Relaxed crystal structures

NiAlTeO6 (Pc), relaxed in r2SCANh:
{"group": "Pn", "cell": {"a": 4.475, "b": 4.48, "c": 8.727, "beta": 88.54}, "sites": [["Ni", "2a", 0, 0.7482, 0], ["Al", "2a", 0.0033, 0.7567, 0.3307], ["Te", "2a", -0.0033, 0.7439, 0.6648], ["O", "2a", 0.193, 0.9418, 0.4986], ["O", "2a", 0.8099, 0.5588, 0.4963], ["O", "2a", 0.1952, 0.9554, 0.1723], ["O", "2a", 0.8083, 0.5667, 0.1666], ["O", "2a", 0.1945, 0.9334, 0.8343], ["O", "2a", 0.8034, 0.5409, 0.8287]]}

CdNiP2O7 (C2), relaxed in r2SCAN+U:
{"group": "C2", "cell": {"a": 6.625, "b": 8.491, "c": 4.517, "beta": 101.61}, "sites": [["Ni", "2a", 0, 0, 0], ["Cd", "2a", 0, 0.3825, 0], ["P", "4c", 0.2133, 0.6739, 0.4124], ["O", "2b", 0, 0.6211, 0.5], ["O", "4c", 0.1329, 0.1798, 0.2882], ["O", "4c", 0.1914, 0.8294, 0.2461], ["O", "4c", 0.2547, 0.5349, 0.2169]]}

Ni2Co(PO4)2 (P21/c), relaxed in r2SCAN+U:
{"group": "P2_1/c", "cell": {"a": 5.841, "b": 4.737, "c": 10.159, "beta": 91.2}, "sites": [["Co", "2a", 0, 0, 0], ["Ni", "4e", 0.2579, 0.5107, 0.2257], ["P", "4e", 0.2497, 0.0751, 0.4033], ["O", "4e", 0.0365, 0.2293, 0.3352], ["O", "4e", 0.2339, 0.7535, 0.3966], ["O", "4e", 0.2432, 0.1859, 0.5459], ["O", "4e", 0.45, 0.1987, 0.3267]]}
